Relaxed crystal structures

SrCaSi (P4/nmm), relaxed in r2SCAN:
{"group": "P4/nmm", "origin": 2, "cell": {"a": 5.225, "c": 7.391}, "sites": [["Ca", "2a", 0.75, 0.25, 0], ["Sr", "2b", 0.75, 0.25, 0.5], ["Si", "2c", 0.25, 0.25, 0.2362]]}

RaSrSi (Pnma), relaxed in LAK:
{"group": "Pnma", "cell": {"a": 8.906, "b": 5.339, "c": 9.711}, "sites": [["Ra", "4c", 0.0304, 0.25, 0.1746], ["Sr", "4c", 0.1421, 0.25, 0.5763], ["Si", "4c", 0.275, 0.25, 0.8935]]}

AgSiAs (R3m), relaxed in r2SCAN:
{"group": "R3m", "cell": {"a": 3.628, "c": 18.174}, "sites": [["Ag", "3a", 0, 0, 0], ["Si", "3a", 0, 0, 0.1325], ["As", "3a", 0, 0, 0.8605]]}

AuSiAs (Cmc21), relaxed in r2SCAN:
{"group": "Cmc2_1", "cell": {"a": 3.644, "b": 12.169, "c": 6.26}, "sites": [["Au", "4a", 0, 0.0008, 0.941], ["Si", "4a", 0, 0.1889, -0.0074], ["As", "4a", 0, 0.7981, 0.8767]]}

NaSiAs (P63mc), relaxed in r2SCAN:
{"group": "P6_3mc", "cell": {"a": 3.68, "c": 11.509}, "sites": [["Na", "2b", "1/3", "2/3", 0.311], ["Si", "2a", 0, 0, 0.1119], ["As", "2b", "1/3", "2/3", 0.0097]]}

AuSiSb (R3m), relaxed in r2SCAN:
{"group": "R3m", "cell": {"a": 3.98, "c": 18.427}, "sites": [["Au", "3a", 0, 0, 0], ["Si", "3a", 0, 0, 0.1258], ["Sb", "3a", 0, 0, 0.8566]]}
